Relaxed structures from a DFT study of Ce in place of Al at the 180° domain wall on (11-20) in wurtzite AlN

They can include metastable forms and reference structures, such as a clean host or a free molecule. Learned potentials proposed many of the starting structures, and made any amorphous part.

The defect with the wall at one place (Al119CeN120, charge +1), relaxed in r2SCAN+rVV10:
240
Lattice="9.9454 0 0 0 10.7515 0 -0.0003 2.6871 23.3518" pbc="T T T"
N 2.798 2.966 0.814
Al 4.711 2.976 0.819
N 7.77 2.967 0.814
Al 9.684 2.977 0.818
N 0.312 4.736 0.815
Al 2.226 4.727 0.819
N 5.283 4.737 0.816
Al 7.197 4.728 0.819
N 2.798 8.342 0.815
N 7.769 8.343 0.817
Al 4.711 8.352 0.82
Al 9.684 8.352 0.819
N 0.312 10.112 0.806
Al 2.226 10.103 0.814
N 5.283 10.113 0.813
Al 7.196 10.103 0.816
N 2.813 0.274 2.336
Al 4.7 0.271 2.333
N 7.783 0.274 2.338
Al 9.672 0.271 2.32
N 0.325 2.054 2.34
Al 2.214 2.057 2.334
N 5.297 2.055 2.343
Al 7.186 2.058 2.333
N 2.811 5.648 2.343
Al 4.7 5.646 2.337
N 7.783 5.649 2.343
Al 9.673 5.645 2.333
N 0.326 7.427 2.337
Al 2.215 7.431 2.333
N 5.297 7.43 2.344
Al 7.186 7.432 2.335
N 2.808 2.956 3.89
Al 4.705 2.957 3.887
N 7.782 2.957 3.887
Al 9.679 2.957 3.882
N 0.323 4.744 3.884
Al 2.22 4.746 3.886
N 5.295 4.747 3.891
Al 7.191 4.747 3.885
N 2.811 8.331 3.887
Al 4.707 8.332 3.887
N 7.783 8.332 3.888
Al 9.68 8.329 3.876
N 0.325 10.118 3.863
Al 2.222 10.121 3.876
N 5.297 10.122 3.887
Al 7.191 10.121 3.879
N 0.326 2.054 5.435
Al 2.224 2.057 5.432
N 5.296 2.061 5.441
Al 7.192 2.062 5.427
N 2.811 5.642 5.44
Al 4.708 5.643 5.435
N 7.783 5.644 5.438
Al 9.681 5.637 5.425
N 0.328 7.425 5.422
Al 2.224 7.432 5.428
N 5.299 7.434 5.441
Al 7.196 7.435 5.43
N 2.819 11.021 5.425
Al 4.713 11.021 5.429
N 7.783 11.024 5.43
Al 9.679 11.021 5.389
N 0.335 10.12 6.915
Al 9.682 2.949 6.974
N 2.803 2.95 6.996
Al 4.7 2.958 6.98
N 7.787 2.954 6.984
N 0.324 4.73 6.978
Al 2.222 4.742 6.98
N 5.295 4.747 6.994
Al 7.19 4.746 6.976
N 2.816 8.331 6.985
Al 4.712 8.334 6.981
N 7.792 8.336 6.984
Al 9.69 8.329 6.953
Al 2.232 10.122 6.957
N 5.307 10.124 6.99
Al 7.198 10.12 6.967
Al 9.687 11.012 8.429
N 5.299 2.061 8.537
Al 7.18 2.062 8.517
N 2.816 5.637 8.536
Al 9.674 5.641 8.503
Al 4.701 5.652 8.537
N 7.784 5.656 8.528
N 0.339 7.394 8.485
Al 2.229 7.419 8.522
N 5.309 7.437 8.54
Al 7.193 7.437 8.523
N 2.843 11.032 8.508
Al 4.725 11.029 8.529
N 7.799 11.026 8.536
N 0.319 2.053 8.575
Al 2.227 2.062 8.553
N 0.418 9.979 9.824
N 7.714 2.998 10.04
Al 9.622 3.078 10.025
Al 9.699 8.264 9.999
Al 2.328 10.069 10.001
Al 7.201 10.096 10.045
N 2.817 2.967 10.087
Al 4.736 2.994 10.059
Al 2.232 4.737 10.07
N 0.312 4.797 10.059
N 5.274 4.766 10.082
Al 7.177 4.772 10.053
N 2.833 8.305 10.061
Al 4.739 8.335 10.075
N 7.788 8.339 10.069
N 5.309 10.122 10.088
Al 2.955 2.05 11.714
N 4.883 2.071 11.712
Al 7.746 2.175 11.715
N 9.676 2.35 11.731
Al 0.409 5.684 11.721
N 2.32 5.656 11.716
Al 5.383 5.669 11.728
N 7.306 5.661 11.712
Al 2.902 7.415 11.715
N 4.816 7.433 11.723
Al 7.869 7.43 11.723
N 9.794 7.474 11.718
Ce 0.148 11.016 11.688
N 2.459 10.999 11.654
Al 5.392 11.038 11.723
N 7.42 11.038 11.727
N 2.314 2.953 13.238
Al 2.904 4.758 13.249
Al 5.377 2.983 13.281
N 7.255 3 13.292
Al 0.424 3.054 13.296
N 4.789 4.761 13.255
Al 7.878 4.781 13.267
N 9.771 4.815 13.282
Al 0.422 8.259 13.329
N 2.312 8.336 13.253
Al 5.381 8.312 13.264
N 7.261 8.302 13.267
Al 2.946 10.111 13.251
N 4.843 10.124 13.263
Al 7.777 10.079 13.369
N 9.663 9.977 13.525
Al 2.89 2.062 14.813
N 4.781 2.069 14.811
Al 7.864 2.073 14.824
N 9.772 2.055 14.791
N 2.316 5.639 14.81
Al 5.38 5.648 14.822
N 7.274 5.647 14.821
Al 2.901 7.433 14.825
N 4.79 7.439 14.817
Al 7.87 7.425 14.839
N 2.309 11.011 14.793
Al 5.367 11.036 14.844
Al 0.423 5.643 14.855
N 9.766 7.402 14.864
Al 0.414 11.01 14.92
N 7.252 11.043 14.858
Al 0.409 2.951 16.379
N 2.303 2.952 16.357
Al 5.383 2.959 16.372
N 7.282 2.958 16.369
Al 2.9 4.745 16.369
N 4.795 4.747 16.363
Al 7.867 4.748 16.374
N 9.766 4.733 16.375
Al 0.407 8.33 16.398
N 2.304 8.332 16.363
Al 5.382 8.334 16.373
N 7.28 8.339 16.368
Al 2.895 10.12 16.374
N 4.786 10.124 16.371
Al 7.867 10.129 16.403
N 9.764 10.122 16.436
Al 2.898 2.061 17.919
N 4.794 2.061 17.912
Al 0.411 5.639 17.928
N 2.308 5.643 17.911
Al 5.384 5.645 17.92
N 7.281 5.646 17.916
Al 2.898 7.434 17.921
N 4.794 7.436 17.914
Al 7.869 7.436 17.927
N 9.766 7.428 17.931
N 2.31 11.022 17.916
Al 5.379 11.022 17.929
N 7.274 11.025 17.933
Al 7.867 12.812 17.927
N 9.766 12.808 17.919
Al 0.415 11.023 17.963
Al 0.413 2.959 19.47
N 2.31 2.957 19.46
Al 5.386 2.958 19.466
N 7.282 2.959 19.466
Al 2.901 4.747 19.465
N 4.796 4.748 19.463
Al 7.872 4.748 19.468
N 9.769 4.745 19.469
Al 0.413 8.33 19.478
N 2.31 8.332 19.464
Al 5.386 8.332 19.468
N 7.282 8.333 19.468
Al 2.901 10.121 19.47
N 4.795 10.122 19.468
Al 7.871 10.123 19.48
N 9.768 10.12 19.489
Al 0.419 5.646 21.021
N 2.309 5.649 21.009
Al 5.392 5.647 21.018
N 7.28 5.65 21.011
Al 2.906 7.432 21.019
N 4.794 7.43 21.011
Al 7.878 7.432 21.021
N 9.767 7.428 21.017
Al 0.42 11.023 21.032
N 2.309 11.025 21.013
Al 5.391 11.023 21.021
N 7.279 11.027 21.018
Al 2.906 12.809 21.016
N 4.795 12.806 21.009
Al 7.878 12.809 21.02
N 9.767 12.805 21.011
Al 0.409 2.977 22.532
N 2.323 2.967 22.535
Al 5.38 2.976 22.534
N 7.294 2.967 22.538
Al 2.895 4.728 22.534
N 4.809 4.738 22.538
Al 7.866 4.728 22.535
N 9.781 4.737 22.539
N 2.322 8.341 22.539
N 7.294 8.342 22.54
Al 0.408 8.351 22.538
Al 5.38 8.351 22.536
Al 2.896 10.102 22.536
N 4.808 10.112 22.54
Al 7.866 10.102 22.539
N 9.78 10.111 22.545

The defect with the wall at one place (Al119CeN120, charge +1), relaxed in r2SCAN+rVV10:
240
Lattice="9.9454 0 0 0 10.7515 0 -0.0003 2.6871 23.3518" pbc="T T T"
N 2.806 2.967 0.815
Al 4.719 2.977 0.82
N 7.777 2.967 0.817
Al 9.691 2.977 0.819
N 0.319 4.736 0.818
Al 2.233 4.728 0.821
N 5.291 4.738 0.818
Al 7.204 4.728 0.822
N 2.806 8.343 0.816
N 7.776 8.343 0.819
Al 4.719 8.352 0.821
Al 9.69 8.352 0.821
N 0.318 10.112 0.808
Al 2.233 10.104 0.815
N 5.291 10.114 0.814
Al 7.204 10.104 0.819
N 2.82 0.276 2.336
Al 4.708 0.272 2.333
N 7.79 0.275 2.342
Al 9.679 0.272 2.322
N 0.332 2.055 2.342
Al 2.222 2.058 2.334
N 5.305 2.056 2.345
Al 7.194 2.058 2.337
Al 4.708 5.647 2.338
N 7.791 5.649 2.346
Al 9.68 5.646 2.335
N 2.819 5.65 2.344
N 0.333 7.428 2.34
Al 2.222 7.433 2.335
N 5.305 7.431 2.345
Al 7.193 7.433 2.338
N 2.817 2.959 3.887
Al 4.713 2.959 3.888
N 7.789 2.957 3.893
Al 9.686 2.959 3.884
N 0.331 4.746 3.887
Al 2.227 4.748 3.887
N 5.303 4.749 3.893
Al 7.199 4.748 3.89
N 2.818 8.334 3.888
Al 4.714 8.333 3.888
N 7.789 8.332 3.892
Al 9.686 8.331 3.879
N 0.332 10.12 3.866
Al 2.228 10.123 3.875
N 5.304 10.123 3.886
Al 7.198 10.122 3.885
N 0.334 2.058 5.435
Al 2.232 2.062 5.428
N 5.306 2.062 5.442
Al 7.201 2.061 5.436
N 2.819 5.647 5.44
Al 4.716 5.646 5.435
N 7.791 5.643 5.444
Al 9.688 5.64 5.427
N 0.334 7.428 5.425
Al 2.23 7.436 5.428
N 5.305 7.436 5.442
Al 7.202 7.434 5.435
N 2.826 11.025 5.422
Al 4.72 11.023 5.426
N 7.789 11.023 5.438
Al 9.684 11.023 5.391
N 0.336 10.123 6.919
N 2.818 2.958 6.986
Al 4.717 2.96 6.982
N 7.797 2.952 6.998
Al 9.691 2.952 6.975
N 0.334 4.734 6.98
Al 2.233 4.749 6.981
N 5.305 4.747 6.992
Al 7.2 4.745 6.986
N 2.82 8.34 6.987
Al 4.718 8.335 6.982
N 7.796 8.333 6.992
Al 9.693 8.331 6.957
Al 2.233 10.129 6.952
N 5.314 10.125 6.984
Al 7.205 10.12 6.98
Al 9.686 11.01 8.435
Al 2.236 2.073 8.531
N 5.319 2.07 8.543
Al 7.211 2.062 8.541
N 2.826 5.647 8.534
Al 4.72 5.648 8.533
N 7.784 5.639 8.545
Al 9.677 5.643 8.5
N 0.334 7.403 8.491
Al 2.23 7.425 8.517
N 5.309 7.439 8.538
Al 7.199 7.433 8.53
N 2.849 11.043 8.496
Al 4.733 11.036 8.511
N 0.328 2.055 8.562
N 7.791 11.012 8.561
N 0.438 9.978 9.829
Al 9.678 8.26 10.026
Al 2.323 10.079 9.985
N 2.845 3.001 10.063
Al 4.724 2.983 10.074
N 7.786 2.954 10.117
Al 9.677 3.053 10.059
N 0.33 4.815 10.073
Al 2.223 4.781 10.088
N 5.311 4.761 10.1
Al 7.196 4.758 10.106
N 2.84 8.302 10.088
Al 4.719 8.312 10.091
N 7.788 8.336 10.102
N 5.258 10.124 10.091
Al 7.155 10.111 10.104
Al 7.147 2.05 11.64
N 5.218 2.071 11.642
Al 2.354 2.175 11.639
N 0.424 2.348 11.623
N 2.794 5.661 11.643
Al 4.717 5.669 11.627
N 7.781 5.656 11.639
Al 9.691 5.684 11.634
Al 2.231 7.431 11.632
N 5.284 7.433 11.632
Al 7.198 7.415 11.64
N 0.306 7.474 11.637
N 2.68 11.038 11.628
Al 4.709 11.038 11.632
Ce 0.01 11.013 11.668
N 7.644 10.999 11.7
N 2.385 2.998 13.315
Al 5.365 2.993 13.296
N 7.284 2.967 13.268
Al 0.477 3.077 13.329
Al 7.869 4.737 13.284
Al 2.924 4.771 13.302
N 4.827 4.765 13.272
N 9.788 4.796 13.296
N 2.312 8.339 13.286
Al 5.361 8.335 13.28
N 7.267 8.305 13.295
Al 2.9 10.096 13.31
N 4.791 10.122 13.267
Al 0.401 8.264 13.357
Al 7.772 10.069 13.354
N 9.682 9.978 13.532
Al 2.92 2.062 14.837
N 4.801 2.061 14.817
Al 7.873 2.062 14.802
N 9.781 2.053 14.779
N 7.284 5.637 14.819
N 2.316 5.655 14.827
Al 5.4 5.651 14.818
Al 2.908 7.437 14.832
N 4.791 7.436 14.815
Al 7.872 7.418 14.833
N 2.301 11.025 14.819
Al 5.375 11.029 14.826
N 7.257 11.032 14.848
Al 0.426 5.64 14.852
N 9.761 7.393 14.871
Al 0.413 11.011 14.927
Al 0.418 2.949 16.381
N 2.313 2.954 16.37
Al 5.4 2.958 16.374
N 7.297 2.95 16.359
Al 2.91 4.746 16.378
N 4.805 4.746 16.361
Al 7.878 4.742 16.375
N 9.776 4.73 16.377
Al 0.41 8.328 16.403
N 2.308 8.335 16.371
Al 5.388 8.333 16.374
N 7.285 8.331 16.37
Al 2.902 10.12 16.388
N 4.793 10.124 16.365
Al 7.868 10.121 16.398
N 9.765 10.119 16.44
N 4.803 2.06 17.913
Al 0.419 5.637 17.93
N 2.316 5.643 17.917
Al 5.392 5.643 17.92
N 7.289 5.641 17.915
Al 2.904 7.434 17.926
N 4.801 7.434 17.914
Al 7.875 7.432 17.928
N 9.772 7.425 17.934
N 2.317 11.023 17.925
Al 5.387 11.02 17.926
N 7.281 11.021 17.93
Al 2.907 12.813 17.927
Al 7.876 12.808 17.922
N 9.774 12.805 17.919
Al 0.421 11.02 17.966
Al 0.421 2.957 19.471
N 2.318 2.957 19.467
Al 5.395 2.957 19.468
N 7.291 2.956 19.464
Al 2.909 4.747 19.47
N 4.805 4.747 19.464
Al 7.88 4.745 19.469
N 9.776 4.744 19.471
Al 0.42 8.329 19.48
N 2.317 8.332 19.468
Al 5.393 8.331 19.469
N 7.289 8.33 19.469
Al 2.909 10.12 19.476
N 4.803 10.121 19.468
Al 7.877 10.12 19.479
N 9.774 10.118 19.491
Al 0.427 5.645 21.023
N 2.316 5.649 21.012
Al 5.4 5.646 21.019
N 7.288 5.648 21.012
Al 2.913 7.432 21.022
N 4.802 7.429 21.013
Al 7.885 7.431 21.023
N 9.774 7.426 21.02
Al 0.427 11.022 21.034
N 2.316 11.025 21.017
Al 5.399 11.022 21.022
N 7.287 11.025 21.019
Al 2.914 12.808 21.02
N 4.803 12.806 21.01
Al 7.885 12.808 21.02
N 9.775 12.804 21.012
Al 0.416 2.977 22.533
N 2.33 2.967 22.537
Al 5.388 2.976 22.535
N 7.302 2.966 22.539
Al 2.903 4.728 22.536
N 4.817 4.737 22.54
Al 7.874 4.727 22.537
N 9.788 4.736 22.541
N 2.329 8.341 22.541
N 7.301 8.341 22.542
Al 0.415 8.35 22.54
Al 5.388 8.351 22.537
Al 2.903 10.102 22.539
N 4.816 10.112 22.541
Al 7.873 10.102 22.541
N 9.787 10.11 22.547

The defect with the wall at one place (Al119CeN120, charge +1), relaxed in r2SCAN+rVV10:
240
Lattice="9.9454 0 0 0 10.7515 0 -0.0003 2.6871 23.3518" pbc="T T T"
N 2.806 2.966 0.817
Al 4.72 2.977 0.822
N 7.778 2.966 0.817
Al 9.692 2.977 0.82
N 0.319 4.737 0.817
Al 2.233 4.727 0.822
N 5.292 4.739 0.819
Al 7.206 4.727 0.822
N 2.806 8.342 0.819
N 7.777 8.342 0.818
Al 4.72 8.353 0.823
Al 9.691 8.352 0.821
N 0.319 10.113 0.809
Al 2.233 10.103 0.818
N 5.292 10.115 0.815
Al 7.205 10.103 0.819
N 2.817 0.275 2.34
Al 4.706 0.272 2.335
N 7.788 0.274 2.343
Al 9.677 0.272 2.325
N 0.33 2.055 2.344
Al 2.22 2.058 2.336
N 5.303 2.056 2.347
Al 7.192 2.058 2.338
N 2.817 5.649 2.346
Al 4.706 5.647 2.339
N 7.789 5.649 2.347
Al 9.678 5.646 2.336
N 0.331 7.429 2.341
Al 2.22 7.432 2.337
N 5.303 7.431 2.347
Al 7.191 7.432 2.338
N 2.812 2.958 3.891
Al 4.708 2.958 3.89
N 7.784 2.957 3.895
Al 9.681 2.958 3.886
N 0.326 4.746 3.888
Al 2.223 4.747 3.889
N 5.298 4.748 3.894
Al 7.194 4.747 3.89
N 2.812 8.333 3.891
Al 4.709 8.333 3.89
N 7.784 8.332 3.893
Al 9.681 8.331 3.881
N 0.326 10.121 3.871
Al 2.223 10.123 3.88
N 5.298 10.123 3.889
Al 7.193 10.122 3.885
N 0.325 2.057 5.439
Al 2.224 2.06 5.432
N 5.297 2.061 5.445
Al 7.193 2.061 5.437
N 2.812 5.645 5.442
Al 4.708 5.644 5.437
N 7.784 5.643 5.446
Al 9.682 5.64 5.429
N 0.327 7.428 5.428
Al 2.223 7.435 5.432
N 5.298 7.436 5.445
Al 7.194 7.434 5.434
N 2.815 11.023 5.43
Al 4.71 11.022 5.429
N 7.781 11.023 5.439
Al 9.677 11.023 5.398
N 0.323 10.121 6.931
N 2.807 2.955 6.991
Al 4.706 2.958 6.986
N 7.785 2.952 7
Al 9.679 2.952 6.979
N 0.325 4.735 6.983
Al 2.224 4.746 6.983
N 5.297 4.746 6.994
Al 7.191 4.745 6.986
N 2.81 8.337 6.99
Al 4.707 8.334 6.985
N 7.784 8.333 6.992
Al 9.681 8.33 6.96
Al 2.22 10.126 6.963
N 5.3 10.125 6.989
Al 7.192 10.121 6.977
Al 9.676 11.009 8.449
Al 2.219 2.069 8.536
N 5.302 2.065 8.549
Al 7.195 2.063 8.546
N 2.817 5.645 8.536
Al 4.711 5.646 8.535
N 7.778 5.642 8.544
Al 9.672 5.644 8.506
N 0.324 7.408 8.497
Al 2.22 7.426 8.523
N 5.3 7.437 8.542
Al 7.191 7.434 8.531
N 2.816 11.037 8.512
Al 4.698 11.034 8.514
N 0.311 2.056 8.566
N 7.777 11.013 8.559
N 0.411 10.002 9.876
Al 9.676 8.267 10.031
Al 2.291 10.086 10.026
N 2.818 2.982 10.074
Al 4.699 2.981 10.074
N 7.777 2.952 10.119
Al 9.677 3.05 10.066
N 0.322 4.814 10.078
Al 2.221 4.773 10.085
N 5.299 4.762 10.101
Al 7.191 4.761 10.098
N 2.816 8.296 10.096
Al 4.698 8.304 10.092
N 7.776 8.343 10.099
N 5.207 10.12 10.089
Al 7.092 10.105 10.063
N 5.212 2.083 11.658
Al 7.089 2.099 11.665
Al 2.294 2.155 11.664
N 0.421 2.339 11.659
N 2.807 5.649 11.656
Al 4.703 5.649 11.658
N 7.791 5.653 11.654
Al 9.678 5.669 11.656
Al 2.216 7.435 11.658
N 5.308 7.436 11.655
Al 7.196 7.436 11.66
N 0.317 7.47 11.65
N 2.693 11.029 11.662
Al 4.667 11.027 11.661
N 7.516 11.016 11.662
Ce 9.737 11.024 11.684
N 2.812 3.001 13.229
Al 4.71 3.008 13.213
N 7.775 2.959 13.183
Al 9.691 3.077 13.231
Al 7.205 4.742 13.19
N 0.31 4.819 13.217
Al 2.229 4.761 13.204
N 5.295 4.758 13.19
N 2.815 8.296 13.199
Al 4.708 8.314 13.195
N 7.774 8.347 13.198
N 5.174 10.115 13.224
Al 7.077 10.068 13.219
Al 9.698 8.27 13.255
Al 2.333 10.071 13.283
N 0.425 9.97 13.43
Al 7.869 2.021 14.827
N 9.802 2.035 14.803
N 4.836 2.073 14.833
N 7.305 5.642 14.831
N 2.34 5.655 14.85
Al 5.394 5.66 14.846
N 4.834 7.427 14.84
N 7.276 11.012 14.82
Al 2.927 2.071 14.861
Al 0.427 5.67 14.878
Al 2.918 7.408 14.86
Al 7.857 7.408 14.86
N 9.764 7.402 14.881
Al 0.489 11.037 14.949
N 2.395 11.052 14.876
Al 5.351 11.051 14.867
N 7.309 2.949 16.354
Al 0.433 2.953 16.369
N 2.321 2.965 16.375
Al 5.419 2.962 16.372
Al 2.924 4.746 16.377
N 4.814 4.742 16.367
Al 7.893 4.74 16.364
N 9.782 4.73 16.372
Al 0.43 8.336 16.383
N 2.323 8.341 16.367
Al 5.408 8.333 16.377
N 7.294 8.337 16.372
Al 2.938 10.119 16.406
N 4.817 10.117 16.388
Al 7.885 10.122 16.368
N 9.778 10.122 16.413
N 4.817 2.061 17.912
Al 0.43 5.64 17.928
N 2.327 5.645 17.918
Al 5.404 5.645 17.924
N 7.302 5.641 17.91
Al 2.914 7.434 17.928
N 4.811 7.434 17.917
Al 7.891 7.433 17.926
N 9.788 7.431 17.923
N 2.327 11.023 17.933
Al 5.409 11.023 17.936
N 7.302 11.021 17.916
Al 2.919 12.813 17.929
Al 7.892 12.809 17.921
N 9.789 12.809 17.913
Al 0.43 11.02 17.957
Al 0.431 2.958 19.468
N 2.328 2.958 19.468
Al 5.404 2.958 19.468
N 7.301 2.955 19.461
Al 2.917 4.748 19.47
N 4.814 4.747 19.465
Al 7.889 4.746 19.466
N 9.785 4.745 19.468
Al 0.43 8.33 19.475
N 2.327 8.333 19.468
Al 5.402 8.331 19.47
N 7.299 8.33 19.466
Al 2.919 10.122 19.481
N 4.815 10.122 19.472
Al 7.888 10.121 19.471
N 9.784 10.119 19.484
Al 0.433 5.646 21.022
N 2.322 5.649 21.013
Al 5.406 5.646 21.02
N 7.295 5.647 21.01
Al 2.92 7.432 21.023
N 4.809 7.43 21.014
Al 7.892 7.431 21.021
N 9.781 7.428 21.016
Al 0.433 11.022 21.03
N 2.322 11.026 21.02
Al 5.407 11.023 21.025
N 7.295 11.024 21.014
Al 2.92 12.809 21.021
N 4.81 12.807 21.011
Al 7.892 12.808 21.018
N 9.782 12.806 21.01
Al 0.42 2.977 22.533
N 2.334 2.967 22.539
Al 5.392 2.977 22.536
N 7.306 2.965 22.538
Al 2.906 4.728 22.537
N 4.82 4.739 22.541
Al 7.878 4.726 22.536
N 9.792 4.737 22.541
N 2.333 8.341 22.542
N 7.306 8.34 22.541
Al 0.419 8.351 22.539
Al 5.392 8.351 22.538
Al 2.907 10.102 22.541
N 4.821 10.113 22.544
Al 7.877 10.102 22.538
N 9.791 10.111 22.545

The defect with the wall at one place (Al119CeN120, charge +1), relaxed in r2SCAN+rVV10:
240
Lattice="9.9454 0 0 0 10.7515 0 -0.0003 2.6871 23.3518" pbc="T T T"
N 2.806 2.966 0.816
Al 4.72 2.977 0.821
N 7.778 2.966 0.817
Al 9.692 2.977 0.82
N 0.32 4.738 0.817
Al 2.234 4.727 0.821
N 5.292 4.739 0.818
Al 7.205 4.728 0.822
N 2.806 8.342 0.818
N 7.777 8.342 0.819
Al 4.72 8.353 0.822
Al 9.692 8.352 0.821
N 0.319 10.113 0.809
Al 2.234 10.103 0.816
N 5.292 10.114 0.815
Al 7.205 10.103 0.819
N 2.818 0.275 2.339
Al 4.706 0.272 2.334
N 7.789 0.274 2.343
Al 9.678 0.272 2.325
N 0.33 2.055 2.344
Al 2.22 2.058 2.335
N 5.303 2.056 2.347
Al 7.192 2.058 2.338
N 2.817 5.649 2.346
Al 4.706 5.647 2.339
N 7.789 5.649 2.347
Al 9.679 5.646 2.336
N 0.331 7.429 2.342
Al 2.22 7.433 2.337
N 5.303 7.431 2.347
Al 7.192 7.433 2.338
N 2.812 2.958 3.89
Al 4.709 2.959 3.89
N 7.785 2.957 3.895
Al 9.682 2.959 3.886
N 0.327 4.746 3.889
Al 2.223 4.748 3.889
N 5.299 4.749 3.895
Al 7.195 4.748 3.891
N 2.813 8.333 3.891
Al 4.709 8.333 3.89
N 7.785 8.333 3.894
Al 9.682 8.331 3.881
N 0.327 10.121 3.871
Al 2.224 10.123 3.879
N 5.299 10.123 3.889
Al 7.193 10.122 3.885
N 0.325 2.058 5.439
Al 2.224 2.06 5.431
N 5.298 2.061 5.445
Al 7.193 2.062 5.437
N 2.812 5.645 5.442
Al 4.709 5.645 5.438
N 7.785 5.644 5.446
Al 9.682 5.64 5.43
N 0.327 7.429 5.429
Al 2.224 7.435 5.432
N 5.298 7.436 5.445
Al 7.195 7.435 5.436
N 2.816 11.023 5.429
Al 4.711 11.022 5.429
N 7.782 11.024 5.439
Al 9.677 11.023 5.397
N 0.324 10.121 6.929
N 2.808 2.956 6.99
Al 4.707 2.958 6.986
N 7.785 2.954 7
Al 9.679 2.953 6.979
N 0.326 4.735 6.984
Al 2.225 4.747 6.983
N 5.297 4.747 6.995
Al 7.191 4.746 6.987
N 2.811 8.337 6.992
Al 4.708 8.334 6.987
N 7.785 8.334 6.993
Al 9.682 8.33 6.961
Al 2.221 10.126 6.962
N 5.301 10.126 6.989
Al 7.193 10.122 6.978
Al 9.677 11.01 8.446
Al 2.219 2.069 8.535
N 5.302 2.066 8.549
Al 7.196 2.065 8.546
N 2.818 5.645 8.537
Al 4.712 5.646 8.537
N 7.779 5.644 8.546
Al 9.673 5.645 8.508
N 0.325 7.409 8.499
Al 2.221 7.426 8.525
N 5.301 7.438 8.544
Al 7.192 7.436 8.533
N 2.817 11.037 8.511
Al 4.698 11.035 8.514
N 0.311 2.057 8.565
N 7.777 11.014 8.56
N 0.415 10.001 9.871
Al 9.679 8.265 10.035
Al 2.296 10.086 10.026
N 2.817 2.983 10.072
Al 4.698 2.98 10.076
N 7.778 2.957 10.118
Al 9.678 3.051 10.068
N 0.322 4.816 10.082
Al 2.221 4.775 10.089
N 5.3 4.761 10.104
Al 7.192 4.766 10.103
N 2.817 8.296 10.098
Al 4.699 8.302 10.097
N 7.778 8.347 10.102
N 5.207 10.118 10.088
Al 7.091 10.108 10.066
N 5.208 2.086 11.659
Al 7.091 2.106 11.658
Al 2.296 2.152 11.658
N 0.415 2.334 11.659
N 2.804 5.645 11.66
Al 4.706 5.646 11.658
N 7.788 5.653 11.661
Al 9.683 5.67 11.659
Al 2.22 7.438 11.661
N 5.302 7.44 11.661
Al 7.197 7.443 11.659
N 0.313 7.482 11.663
N 2.69 11.021 11.663
Al 4.677 11.022 11.66
N 7.517 11.021 11.661
Ce 9.736 11.015 11.67
N 2.824 2.989 13.244
Al 4.699 2.982 13.246
N 7.786 2.958 13.199
N 0.329 4.811 13.236
Al 2.221 4.772 13.233
N 5.306 4.756 13.213
Al 7.191 4.76 13.221
N 2.824 8.298 13.224
Al 4.698 8.303 13.228
N 7.785 8.349 13.22
N 5.216 10.114 13.233
Al 9.678 3.052 13.255
Al 9.678 8.267 13.295
Al 2.298 10.083 13.305
Al 7.093 10.104 13.264
N 0.431 9.991 13.47
Al 7.216 2.04 14.747
N 0.312 2.051 14.731
N 5.307 2.056 14.744
N 7.785 11.017 14.742
Al 2.236 2.054 14.755
N 7.772 5.646 14.755
N 2.816 5.653 14.76
Al 4.726 5.663 14.756
Al 9.684 5.66 14.786
N 0.319 7.395 14.805
Al 2.232 7.405 14.772
N 5.297 7.426 14.754
Al 7.203 7.41 14.76
N 2.822 11.054 14.787
Al 4.716 11.056 14.779
Al 9.705 11.032 14.856
Al 0.417 2.973 16.403
N 2.327 2.965 16.385
Al 5.402 2.973 16.395
N 7.316 2.954 16.38
Al 2.912 4.725 16.397
N 4.828 4.734 16.383
Al 7.87 4.722 16.401
N 9.784 4.726 16.396
Al 5.392 8.347 16.399
N 7.307 8.333 16.386
Al 0.423 8.354 16.419
N 2.337 8.351 16.389
Al 2.917 10.108 16.418
N 4.833 10.115 16.393
Al 7.861 10.095 16.414
N 9.771 10.11 16.45
Al 0.433 5.642 17.921
N 2.323 5.648 17.912
Al 5.404 5.644 17.917
N 7.293 5.646 17.917
Al 2.918 7.433 17.92
N 4.808 7.429 17.915
Al 7.893 7.429 17.921
N 9.783 7.425 17.927
N 2.324 11.026 17.928
Al 5.404 11.023 17.928
N 7.29 11.025 17.925
Al 2.918 12.811 17.918
N 4.809 12.808 17.911
Al 7.892 12.806 17.92
N 9.782 12.803 17.919
Al 0.434 11.022 17.953
Al 0.43 2.958 19.471
N 2.327 2.956 19.463
Al 5.402 2.958 19.467
N 7.299 2.955 19.462
Al 2.916 4.747 19.468
N 4.812 4.747 19.463
Al 7.889 4.745 19.47
N 9.786 4.746 19.466
Al 0.429 8.33 19.478
N 2.326 8.331 19.466
Al 5.402 8.331 19.469
N 7.299 8.33 19.464
Al 2.917 10.12 19.478
N 4.812 10.122 19.469
Al 7.888 10.12 19.476
N 9.784 10.12 19.485
Al 0.432 5.645 21.021
N 2.322 5.649 21.011
Al 5.405 5.646 21.018
N 7.294 5.648 21.011
Al 2.919 7.432 21.02
N 4.808 7.429 21.012
Al 7.891 7.431 21.021
N 9.78 7.428 21.017
Al 0.433 11.022 21.031
N 2.322 11.025 21.017
Al 5.405 11.022 21.022
N 7.293 11.024 21.015
Al 2.919 12.809 21.018
N 4.809 12.806 21.009
Al 7.891 12.808 21.019
N 9.781 12.805 21.011
Al 0.42 2.977 22.533
N 2.334 2.966 22.537
Al 5.391 2.976 22.535
N 7.305 2.965 22.539
Al 2.906 4.727 22.535
N 4.82 4.738 22.54
Al 7.877 4.727 22.537
N 9.792 4.737 22.541
N 2.333 8.341 22.541
N 7.305 8.34 22.541
Al 0.419 8.351 22.539
Al 5.391 8.351 22.537
Al 2.906 10.102 22.54
N 4.82 10.113 22.543
Al 7.877 10.102 22.539
N 9.791 10.111 22.546
